Relaxed crystal structures

TaRh3Ge3 (P63/mmc), relaxed in r2SCAN:
{"group": "P6_3/mmc", "cell": {"a": 5.765, "c": 7.941}, "sites": [["Ta", "2c", "1/3", "2/3", 0.25], ["Rh", "6g", 0.5, 0, 0], ["Ge", "6h", 0.8453, 0.6906, 0.25]]}

TaRh3Ge3 (Ia-3d), relaxed in r2SCAN:
{"group": "Ia-3d", "cell": {"a": 12.12}, "sites": [["Ta", "16a", 0, 0, 0], ["Ge", "48f", 0.0065, 0, 0.25], ["Rh", "48g", 0.125, 0.3799, 0.8701]]}

TaRh3Ge3 (Cmcm), relaxed in r2SCAN:
{"group": "Cmcm", "cell": {"a": 3.743, "b": 15.687, "c": 7.164}, "sites": [["Ta", "4c", 0, 0.5071, 0.25], ["Rh", "4c", 0, 0.1516, 0.25], ["Rh", "8f", 0, 0.3239, 0.0553], ["Ge", "4c", 0, 0.7571, 0.25], ["Ge", "8f", 0, 0.0777, 0.9585]]}

TaRh3Ge3 (Pnma), relaxed in r2SCAN:
{"group": "Pnma", "cell": {"a": 11.583, "b": 3.721, "c": 10.401}, "sites": [["Rh", "4c", 0.0573, 0.25, 0.1695], ["Ta", "4c", 0.2964, 0.25, 0.5898], ["Rh", "4c", 0.0854, 0.25, 0.4609], ["Rh", "4c", 0.3007, 0.25, 0.3369], ["Ge", "4c", 0.3475, 0.25, 0.8357], ["Ge", "4c", 0.0793, 0.25, 0.9229], ["Ge", "4c", 0.389, 0.25, 0.1259]]}

TaRh3Ge3 (Pnma), relaxed in r2SCAN:
{"group": "Pnma", "cell": {"a": 5.897, "b": 3.685, "c": 20.04}, "sites": [["Ta", "4c", 0.5458, 0.25, 0.9335], ["Rh", "4c", 0.1763, 0.25, 0.0259], ["Ge", "4c", 0.7767, 0.25, 0.0605], ["Rh", "4c", 1.0246, 0.25, 0.8817], ["Rh", "4c", 0.9564, 0.25, 0.2346], ["Ge", "4c", 0.352, 0.25, 0.8015], ["Ge", "4c", 0.2639, 0.25, 0.1549]]}

TaRh3Ge3 (P1), relaxed in r2SCAN:
{"group": "P1", "cell": {"a": 7.183, "b": 7.186, "c": 28.167, "alpha": 87.21, "beta": 94.99, "gamma": 120.25}, "sites": [["Rh", "1a", 0.008, 0, 0.0234], ["Ge", "1a", 0.7634, 0.4425, 0.0363], ["Rh", "1a", 0.321, 0.42, 0.0684], ["Rh", "1a", 0.6317, 0.924, 0.0723], ["Rh", "1a", 0.1589, 0.7362, 0.0683], ["Ge", "1a", 0.977, 0.2378, 0.1001], ["Ge", "1a", 0.8566, 0.7693, 0.1018], ["Ge", "1a", 0.348, 0.1031, 0.0966], ["Rh", "1a", 0.7309, 0.368, 0.1194], ["Ge", "1a", 0.3897, 0.6822, 0.1302], ["Rh", "1a", 0.059, 0.7607, 0.1733], ["Rh", "1a", 0.3387, 0.259, 0.1708], ["Rh", "1a", 0.8336, 1.0421, 0.1726], ["Ge", "1a", 0.6902, 0.5716, 0.1982], ["Ge", "1a", 0.5239, 0.0657, 0.1983], ["Ge", "1a", 0.0304, 0.4129, 0.1993], ["Rh", "1a", 0.4221, 0.6824, 0.2147], ["Ge", "1a", 0.097, 0.0231, 0.2307], ["Rh", "1a", 0.7467, 0.0848, 0.2712], ["Rh", "1a", 0.0417, 0.5935, 0.2719], ["Rh", "1a", 0.5318, 0.3767, 0.2713], ["Ge", "1a", 0.3891, 0.9102, 0.2989], ["Ge", "1a", 0.2256, 0.4006, 0.2987], ["Ge", "1a", 0.7335, 0.7453, 0.2981], ["Rh", "1a", 0.1208, 0.0181, 0.3142], ["Ge", "1a", 0.792, 0.3501, 0.3293], ["Rh", "1a", 0.4441, 0.4094, 0.371], ["Rh", "1a", 0.7465, 0.9266, 0.3707], ["Rh", "1a", 0.227, 0.7116, 0.3709], ["Ge", "1a", 0.0869, 0.239, 0.4013], ["Ge", "1a", 0.9239, 0.7281, 0.4012], ["Ge", "1a", 0.4336, 0.0772, 0.4016], ["Rh", "1a", 0.8192, 0.3475, 0.4125], ["Ge", "1a", 0.4902, 0.6819, 0.4261], ["Rh", "1a", 0.1601, 0.7071, 0.4722], ["Rh", "1a", 0.4815, 0.3102, 0.4725], ["Rh", "1a", 0.8751, 1.0264, 0.4724], ["Ge", "1a", 0.8439, 0.6601, 0.5055], ["Ge", "1a", 0.5386, 0.0285, 0.5055], ["Ge", "1a", 0.1673, 0.3529, 0.5053], ["Rh", "1a", 0.5164, 0.679, 0.5085], ["Ta", "1a", 0.8763, 0.0135, 0.5654], ["Ta", "1a", 0.2017, 0.685, 0.5652], ["Ta", "1a", 0.5315, 0.3388, 0.5653], ["Rh", "1a", 0.5501, 0.0108, 0.5979], ["Rh", "1a", 0.2162, 0.3499, 0.5976], ["Rh", "1a", 0.8774, 0.6764, 0.5979], ["Ge", "1a", 0.2253, 0.0122, 0.6292], ["Ge", "1a", 0.8923, 0.3455, 0.6293], ["Ge", "1a", 0.5589, 0.6788, 0.6296], ["Ta", "1a", 0.5788, 0.01, 0.6896], ["Ta", "1a", 0.2455, 0.3447, 0.6895], ["Ta", "1a", 0.9109, 0.6763, 0.6896], ["Rh", "1a", 0.2555, 0.0102, 0.721], ["Rh", "1a", 0.9226, 0.3429, 0.7213], ["Rh", "1a", 0.5896, 0.677, 0.7216], ["Ge", "1a", 0.9337, 0.0099, 0.7525], ["Ge", "1a", 0.2664, 0.6765, 0.7526], ["Ge", "1a", 0.5999, 0.3429, 0.7527], ["Ta", "1a", 0.2862, 0.0082, 0.8129], ["Ta", "1a", 0.9533, 0.3404, 0.8131], ["Ta", "1a", 0.62, 0.6753, 0.8132], ["Rh", "1a", 0.9651, 0.0079, 0.844], ["Rh", "1a", 0.2964, 0.6737, 0.845], ["Rh", "1a", 0.6305, 0.3416, 0.8449], ["Ge", "1a", 0.6413, 0.0083, 0.8746], ["Ge", "1a", 0.3099, 0.341, 0.8764], ["Ge", "1a", 0.9726, 0.672, 0.8757], ["Ge", "1a", 0.9937, -0.0023, 0.9323], ["Ta", "1a", 0.3254, 0.6724, 0.9357], ["Ta", "1a", 0.6621, 0.334, 0.9369], ["Rh", "1a", 0.6836, 0.0112, 0.9647], ["Rh", "1a", 1.005, 0.6744, 0.9677], ["Rh", "1a", 0.3386, 0.3257, 0.9675], ["Ge", "1a", 0.3615, 0.9896, 0.0005], ["Ge", "1a", 0.0414, 0.3553, -0.0026], ["Ge", "1a", 0.6106, 0.6808, 0.0091]]}

TaRh3Ge3 (Pm), relaxed in r2SCAN:
{"group": "Pm", "cell": {"a": 6.493, "b": 3.314, "c": 50.448, "beta": 90.53}, "sites": [["Rh", "1a", 0.2, 0, 0], ["Rh", "1b", 0.8087, 0.5, 0.0025], ["Ge", "1a", 0.582, 0, 0.0253], ["Ge", "1b", 0.0791, 0.5, 0.0373], ["Rh", "1a", 0.3098, 0, 0.0579], ["Rh", "1b", 0.7192, 0.5, 0.0585], ["Ge", "1a", 0.9518, 0, 0.08], ["Ge", "1b", 0.4522, 0.5, 0.0929], ["Rh", "1a", 0.2233, 0, 0.1143], ["Rh", "1b", 0.8158, 0.5, 0.114], ["Ge", "1a", 0.5859, 0, 0.1357], ["Ge", "1b", 0.0871, 0.5, 0.1486], ["Rh", "1a", 0.3188, 0, 0.1704], ["Rh", "1b", 0.7279, 0.5, 0.1698], ["Ge", "1a", 0.9602, 0, 0.1917], ["Ge", "1b", 0.461, 0.5, 0.2044], ["Rh", "1a", 0.2324, 0, 0.2264], ["Rh", "1b", 0.8227, 0.5, 0.2256], ["Ge", "1a", 0.5937, 0, 0.2477], ["Ge", "1b", 0.0947, 0.5, 0.2603], ["Rh", "1a", 0.3265, 0, 0.2824], ["Rh", "1b", 0.7362, 0.5, 0.2815], ["Ge", "1a", 0.9681, 0, 0.3036], ["Ge", "1b", 0.469, 0.5, 0.3162], ["Rh", "1a", 0.2403, 0, 0.3383], ["Rh", "1b", 0.8305, 0.5, 0.3374], ["Ge", "1a", 0.6017, 0, 0.3595], ["Ge", "1b", 0.1026, 0.5, 0.3721], ["Rh", "1a", 0.3345, 0, 0.3942], ["Rh", "1b", 0.7443, 0.5, 0.3934], ["Ge", "1a", 0.976, 0, 0.4154], ["Ge", "1b", 0.4771, 0.5, 0.4281], ["Rh", "1a", 0.2481, 0, 0.4501], ["Rh", "1b", 0.8383, 0.5, 0.4493], ["Ge", "1a", 0.6097, 0, 0.4713], ["Ge", "1b", 0.1105, 0.5, 0.484], ["Rh", "1a", 0.3429, 0, 0.5059], ["Rh", "1b", 0.7519, 0.5, 0.5053], ["Ge", "1a", 0.9836, 0, 0.5271], ["Ge", "1b", 0.4848, 0.5, 0.54], ["Rh", "1a", 0.2547, 0, 0.5617], ["Rh", "1b", 0.8474, 0.5, 0.5614], ["Ge", "1a", 0.6182, 0, 0.5827], ["Ge", "1b", 0.1192, 0.5, 0.5957], ["Rh", "1a", 0.3519, 0, 0.6172], ["Rh", "1b", 0.7602, 0.5, 0.6179], ["Ge", "1a", -0.0097, 0, 0.6381], ["Ge", "1b", 0.489, 0.5, 0.6505], ["Rh", "1a", 0.2587, 0, 0.6731], ["Rh", "1b", 0.867, 0.5, 0.6761], ["Ge", "1a", 0.6136, 0, 0.6902], ["Ge", "1b", 0.1673, 0.5, 0.7071], ["Ta", "1a", 0.4093, 0, 0.7368], ["Ta", "1a", 0.8674, 0, 0.7295], ["Rh", "1b", 0.1203, 0.5, 0.7577], ["Rh", "1b", 0.6969, 0.5, 0.7642], ["Ta", "1a", 0.404, 0, 0.7923], ["Ta", "1a", 0.9616, 0, 0.794], ["Ge", "1b", 0.1784, 0.5, 0.8258], ["Ge", "1b", 0.6776, 0.5, 0.8188], ["Ta", "1a", 0.4438, 0, 0.8501], ["Ta", "1a", 0.9094, 0, 0.8507], ["Ta", "1b", 0.1777, 0.5, 0.8814], ["Ta", "1b", 0.6805, 0.5, 0.8865], ["Rh", "1a", 0.3921, 0, 0.913], ["Rh", "1a", 0.9659, 0, 0.9131], ["Ta", "1b", 0.1976, 0.5, 0.9467], ["Ta", "1b", 0.6616, 0.5, 0.941], ["Ge", "1a", 0.9063, 0, 0.9672], ["Ge", "1b", 0.4523, 0.5, 0.9859]]}

TaRh3Ge3 (P1), relaxed in r2SCAN:
{"group": "P1", "cell": {"a": 5.766, "b": 6.245, "c": 34.287, "alpha": 87.42, "beta": 89.99, "gamma": 89.99}, "sites": [["Rh", "1a", 0, 0.501, 0.996], ["Rh", "1a", 0.5112, 1.0137, 0.0024], ["Rh", "1a", 0.5016, 0.4989, 0.0066], ["Ge", "1a", 0.8192, 0.2284, 0.0393], ["Ge", "1a", 0.8224, 0.7761, 0.0387], ["Ge", "1a", 0.2075, 1.0001, 0.0578], ["Ge", "1a", 0.2079, 0.4962, 0.0611], ["Rh", "1a", 0.5071, 0.2373, 0.0864], ["Rh", "1a", 0.51, 0.7424, 0.0861], ["Rh", "1a", 0.0094, 0.2327, 0.1072], ["Rh", "1a", 0.012, 0.7378, 0.1062], ["Ge", "1a", 0.7047, 0.4788, 0.1326], ["Ge", "1a", 0.7019, 0.978, 0.1337], ["Ge", "1a", 0.3167, 0.2219, 0.1558], ["Ge", "1a", 0.3165, 0.723, 0.1556], ["Rh", "1a", 0.0099, 0.4668, 0.1835], ["Rh", "1a", 0.0101, 0.9644, 0.1837], ["Rh", "1a", 0.5105, 0.462, 0.2008], ["Rh", "1a", 0.5107, 0.9607, 0.2013], ["Ge", "1a", 0.8177, 0.2045, 0.2293], ["Ge", "1a", 0.817, 0.704, 0.2296], ["Ge", "1a", 0.2037, 0.4495, 0.2512], ["Ge", "1a", 0.2027, 0.9485, 0.2514], ["Rh", "1a", 0.5096, 0.1918, 0.2793], ["Rh", "1a", 0.5095, 0.6924, 0.2796], ["Rh", "1a", 0.0096, 0.1877, 0.2974], ["Rh", "1a", 0.0103, 0.6873, 0.2977], ["Ge", "1a", 0.7039, 0.4305, 0.3252], ["Ge", "1a", 0.7054, 0.9307, 0.3254], ["Ge", "1a", 0.3165, 0.1742, 0.3468], ["Ge", "1a", 0.3171, 0.6752, 0.3479], ["Rh", "1a", 0.0123, 0.4163, 0.3748], ["Rh", "1a", 0.0104, 0.9199, 0.3757], ["Rh", "1a", 0.5144, 0.4072, 0.3937], ["Rh", "1a", 0.5095, 0.9194, 0.3941], ["Ge", "1a", 0.8066, 0.157, 0.4226], ["Ge", "1a", 0.8083, 0.6572, 0.4205], ["Ge", "1a", 0.2062, 0.3994, 0.4412], ["Ge", "1a", 0.202, 0.903, 0.4435], ["Rh", "1a", 0.4888, 0.1445, 0.4819], ["Rh", "1a", 0.4948, 0.6421, 0.4711], ["Rh", "1a", -0.0085, 0.1576, 0.4881], ["Rh", "1a", -0.0007, 0.6238, 0.4888], ["Ta", "1a", 0.2581, 0.8657, 0.5283], ["Ge", "1a", 0.7325, 0.3817, 0.5281], ["Ge", "1a", 0.7466, 0.8715, 0.5279], ["Ge", "1a", 0.255, 0.3773, 0.5313], ["Rh", "1a", 0.0059, 0.1075, 0.5719], ["Rh", "1a", 0.5056, 0.6113, 0.5731], ["Ge", "1a", 0.2544, 0.853, 0.6146], ["Ge", "1a", 0.758, 0.3497, 0.6151], ["Ta", "1a", 0.7557, 0.8519, 0.6143], ["Ta", "1a", 0.2564, 0.3493, 0.6148], ["Rh", "1a", 0.0072, 0.5915, 0.6575], ["Rh", "1a", 0.5056, 0.0892, 0.6577], ["Ta", "1a", 0.2562, 0.8297, 0.7003], ["Ta", "1a", 0.7564, 0.3296, 0.7004], ["Ge", "1a", 0.7565, 0.8297, 0.7002], ["Ge", "1a", 0.256, 0.3298, 0.7003], ["Rh", "1a", 0.0062, 0.0691, 0.7432], ["Rh", "1a", 0.5062, 0.5691, 0.7431], ["Ge", "1a", 0.256, 0.8082, 0.7859], ["Ge", "1a", 0.7564, 0.309, 0.7858], ["Ta", "1a", 0.756, 0.8083, 0.7858], ["Ta", "1a", 0.2564, 0.3088, 0.7858], ["Rh", "1a", 0.0061, 0.548, 0.8287], ["Rh", "1a", 0.5063, 0.0479, 0.8285], ["Ta", "1a", 0.2582, 0.7869, 0.8714], ["Ta", "1a", 0.7545, 0.2878, 0.8709], ["Ge", "1a", 0.7557, 0.7861, 0.8714], ["Ge", "1a", 0.2567, 0.2889, 0.8715], ["Rh", "1a", 0.0069, 0.0267, 0.9129], ["Rh", "1a", 0.5053, 0.527, 0.915], ["Ge", "1a", 0.2542, 0.7741, 0.9587], ["Ge", "1a", 0.7574, 0.2596, 0.9554], ["Ta", "1a", 0.755, 0.7759, 0.9566], ["Ta", "1a", 0.2579, 0.2566, 0.9575]]}

TaRh3Ge3 (P1), relaxed in r2SCAN:
{"group": "P1", "cell": {"a": 5.758, "b": 6.258, "c": 31.507, "alpha": 87.15, "beta": 90.33, "gamma": 90}, "sites": [["Rh", "1a", 0, 0.501, 0.996], ["Rh", "1a", -0.0093, -0.0233, 0.9923], ["Rh", "1a", 0.5019, 0.4945, 0.0004], ["Ge", "1a", 0.7766, 0.2162, 0.0414], ["Ge", "1a", 0.7807, 0.735, 0.0428], ["Ge", "1a", 0.1954, 0.9728, 0.0628], ["Ge", "1a", 0.1852, 0.4735, 0.0656], ["Rh", "1a", 0.4818, 0.2156, 0.0947], ["Rh", "1a", 0.4816, 0.7151, 0.0947], ["Rh", "1a", -0.0163, 0.2076, 0.1149], ["Rh", "1a", -0.0151, 0.7125, 0.1162], ["Ge", "1a", 0.6835, 0.4525, 0.1459], ["Ge", "1a", 0.6789, 0.9523, 0.1458], ["Ge", "1a", 0.2915, 0.1968, 0.1699], ["Ge", "1a", 0.2934, 0.6959, 0.1701], ["Rh", "1a", -0.0114, 0.4383, 0.2005], ["Rh", "1a", -0.0116, 0.9398, 0.2003], ["Rh", "1a", 0.49, 0.4337, 0.2198], ["Rh", "1a", 0.4891, 0.9345, 0.2195], ["Ge", "1a", 0.7969, 0.1762, 0.2504], ["Ge", "1a", 0.7975, 0.6767, 0.2504], ["Ge", "1a", 0.1849, 0.4205, 0.2745], ["Ge", "1a", 0.184, 0.9205, 0.2741], ["Rh", "1a", 0.4916, 0.1616, 0.3049], ["Rh", "1a", 0.4925, 0.6641, 0.3051], ["Rh", "1a", -0.007, 0.1574, 0.3242], ["Rh", "1a", -0.0068, 0.6588, 0.3243], ["Ge", "1a", 0.6881, 0.4, 0.3544], ["Ge", "1a", 0.6903, 0.9005, 0.3549], ["Ge", "1a", 0.2982, 0.1442, 0.3788], ["Ge", "1a", 0.3025, 0.6442, 0.3788], ["Rh", "1a", -0.0034, 0.3893, 0.4085], ["Rh", "1a", -0.0021, 0.884, 0.4098], ["Rh", "1a", 0.4999, 0.3813, 0.4299], ["Rh", "1a", 0.4999, 0.8816, 0.43], ["Ge", "1a", 0.7962, 0.1252, 0.4591], ["Ge", "1a", 0.7864, 0.6228, 0.4618], ["Ge", "1a", 0.2009, 0.3752, 0.4818], ["Ge", "1a", 0.2051, 0.8557, 0.4834], ["Rh", "1a", 0.4797, 0.1136, 0.5243], ["Rh", "1a", -0.0183, 0.118, 0.5287], ["Rh", "1a", -0.0091, 0.5916, 0.5323], ["Ta", "1a", 0.2423, 0.8365, 0.5753], ["Ta", "1a", 0.7235, 0.3495, 0.5764], ["Ge", "1a", 0.7289, 0.8379, 0.5735], ["Ge", "1a", 0.2418, 0.3452, 0.5777], ["Rh", "1a", -0.0146, 0.0803, 0.6219], ["Rh", "1a", 0.4874, 0.5835, 0.6246], ["Ge", "1a", 0.236, 0.8231, 0.669], ["Ge", "1a", 0.7399, 0.3176, 0.6692], ["Ta", "1a", 0.7376, 0.8225, 0.6692], ["Ta", "1a", 0.2384, 0.3182, 0.6697], ["Rh", "1a", -0.0104, 0.5586, 0.7157], ["Rh", "1a", 0.4892, 0.0587, 0.716], ["Ta", "1a", 0.24, 0.7971, 0.7623], ["Ta", "1a", 0.7416, 0.297, 0.7624], ["Ge", "1a", 0.7411, 0.7971, 0.7622], ["Ge", "1a", 0.2406, 0.297, 0.7625], ["Rh", "1a", -0.0079, 0.0353, 0.809], ["Rh", "1a", 0.4925, 0.5355, 0.8087], ["Ge", "1a", 0.2418, 0.7711, 0.8554], ["Ge", "1a", 0.7457, 0.2764, 0.8557], ["Ta", "1a", 0.7432, 0.7718, 0.855], ["Ta", "1a", 0.244, 0.2759, 0.8555], ["Rh", "1a", -0.0037, 0.5101, 0.9028], ["Rh", "1a", 0.4943, 0.0145, 0.9001], ["Ta", "1a", 0.2581, 0.7565, 0.9483], ["Ta", "1a", 0.7393, 0.243, 0.9493], ["Ge", "1a", 0.7399, 0.7528, 0.947], ["Ge", "1a", 0.2527, 0.2435, 0.9512]]}

TaRh3Ge3 (Pnma), relaxed in r2SCAN:
{"group": "Pnma", "cell": {"a": 5.662, "b": 3.809, "c": 19.959}, "sites": [["Rh", "4c", 0.5416, 0.25, 0.9172], ["Rh", "4c", 0.1592, 0.25, 0.0236], ["Ge", "4c", 0.7079, 0.25, 0.0478], ["Ta", "4c", 0.0271, 0.25, 0.8902], ["Rh", "4c", 0.9583, 0.25, 0.2318], ["Ge", "4c", 0.3521, 0.25, 0.795], ["Ge", "4c", 0.291, 0.25, 0.1522]]}

TaRh3Ge3 (Pnma), relaxed in r2SCAN:
{"group": "Pnma", "cell": {"a": 5.524, "b": 3.665, "c": 21.272}, "sites": [["Ta", "4c", 0.1944, 0.25, 0.0243], ["Rh", "4c", 0.0333, 0.25, 0.5925], ["Rh", "4c", 0.4551, 0.25, 0.2647], ["Rh", "4c", 0.5248, 0.25, 0.6135], ["Ge", "4c", 0.231, 0.25, 0.4356], ["Ge", "4c", 0.2711, 0.25, 0.157], ["Ge", "4c", 0.339, 0.25, 0.7974]]}

TaRh3Ge3 (Pmc21), no spin, relaxed in r2SCAN:
{"group": "Pmc2_1", "cell": {"a": 3.781, "b": 38.618, "c": 5.929}, "sites": [["Ta", "2b", 0.5, 0.0132, 0.979], ["Ta", "2a", 0, 0.0869, 0.0579], ["Rh", "2b", 0.5, 0.0636, 0.3682], ["Rh", "2a", 0, 0.0365, 0.6683], ["Ge", "2b", 0.5, 0.0749, 0.7676], ["Ge", "2a", 0, 0.0257, 0.2702], ["Ta", "2a", 0, 0.1124, 0.5575], ["Rh", "2b", 0.5, 0.1897, 0.4805], ["Rh", "2a", 0, 0.1625, 0.1773], ["Rh", "2b", 0.5, 0.1387, 0.8658], ["Ge", "2a", 0, 0.1788, 0.7437], ["Ge", "2b", 0.5, 0.1268, 0.2694], ["Ta", "2b", 0.5, 0.2068, 1.0061], ["Ge", "2a", 0, 0.2267, 0.3267], ["Ge", "2b", 0.5, 0.2538, 0.6792], ["Rh", "2a", 0, 0.2671, 0.998], ["Rh", "2a", 0, 0.2851, 0.4934], ["Rh", "2b", 0.5, 0.3446, 0.4932], ["Ge", "2a", 0, 0.3276, 0.803], ["Ge", "2b", 0.5, 0.2994, 0.1889], ["Rh", "2b", 0.5, 0.3576, -0.0063], ["Rh", "2a", 0, 0.419, -0.0044], ["Ge", "2b", 0.5, 0.4026, 0.6922], ["Ge", "2a", 0, 0.3735, 0.2972], ["Rh", "2a", 0, 0.4321, 0.4961], ["Rh", "2b", 0.5, 0.4935, 0.4967], ["Ge", "2a", 0, 0.4773, 0.7987], ["Ge", "2b", 0.5, 0.4481, 0.1938]]}
